Relaxed surfaces of RuSi (Pm-3m)

Miller indices refer to the conventional cell with roughly a = 2.9 Å. A slab's termination, or an adsorbate's site, needn't be the most stable one. Unless it was free, the lattice is the bulk crystal's, which may come from another functional.

A (320) slab (30 Ru and 30 Si atoms), relaxed in r2SCAN:
60
Lattice="5.8268 0 0 0 10.5043 0 0 0 26.5404" pbc="T T F"
Si 1.457 10.409 7.416
Ru 2.933 1.747 7.777
Ru 5.807 1.747 7.777
Si 1.457 3.644 7.975
Si 4.37 3.739 8.034
Ru 0.017 5.631 8.542
Ru 2.896 5.631 8.542
Si 1.457 7.616 8.802
Si 4.37 7.618 8.785
Ru 0.002 9.586 9.198
Ru 2.911 9.586 9.198
Si 4.37 1.135 9.559
Si 1.457 1.262 9.615
Ru 0 3.248 10.158
Ru 2.914 3.248 10.158
Si 1.457 5.237 10.445
Si 4.37 5.259 10.436
Ru 2.916 7.265 10.902
Ru 5.824 7.265 10.902
Si 1.457 9.269 11.151
Si 4.37 9.256 11.23
Ru 0 0.765 11.607
Ru 2.914 0.765 11.607
Si 1.457 2.827 12.068
Si 4.37 2.815 12.053
Ru 2.914 4.879 12.519
Ru 5.826 4.879 12.519
Si 1.457 6.883 12.89
Si 4.37 6.883 12.897
Ru 0 8.888 13.27
Ru 2.913 8.888 13.27
Si 1.457 0.389 13.643
Si 4.37 0.389 13.651
Ru 0.001 2.393 14.021
Ru 2.913 2.393 14.021
Si 4.37 4.446 14.473
Si 1.457 4.457 14.487
Ru 0 6.508 14.934
Ru 2.913 6.508 14.934
Si 1.457 8.521 15.31
Si 4.37 8.508 15.389
Ru 0.002 0.007 15.639
Ru 2.911 0.007 15.639
Si 1.457 2.013 16.104
Si 4.37 2.036 16.095
Ru 0 4.025 16.382
Ru 2.913 4.025 16.382
Si 4.37 6.01 16.926
Si 1.457 6.138 16.981
Ru 2.916 8.191 17.342
Ru 5.824 8.191 17.342
Si 4.37 10.16 17.738
Si 1.457 10.159 17.755
Ru 2.931 1.642 17.999
Ru 5.81 1.642 17.999
Si 1.457 3.534 18.506
Si 4.37 3.629 18.566
Ru 0.02 5.525 18.763
Ru 2.894 5.525 18.763
Si 4.37 7.368 19.125

A (211) slab (13 Ru and 13 Si atoms), relaxed in r2SCAN:
26
Lattice="4.1201 0 0 0 5.0461 0 0 0 28.6926" pbc="T T F"
Si 0 2.458 7.324
Ru 0 4.991 7.402
Si 2.06 0.798 8.238
Ru 2.06 3.258 8.442
Si 0 4.183 9.614
Ru 0 1.653 9.681
Si 2.06 2.484 10.734
Ru 2.06 5.008 10.81
Si 0 0.818 11.981
Ru 0 3.349 12.003
Si 2.06 4.19 13.15
Ru 2.06 1.673 13.167
Ru 0 0 14.346
Si 0 2.523 14.346
Si 2.06 0.856 15.543
Ru 2.06 3.373 15.525
Ru 0 1.697 16.689
Si 0 4.229 16.712
Ru 2.06 0.038 17.882
Si 2.06 2.562 17.958
Ru 0 3.393 19.012
Si 0 0.863 19.078
Ru 2.06 1.788 20.25
Si 2.06 4.249 20.455
Ru 0 0.055 21.291
Si 0 2.588 21.369
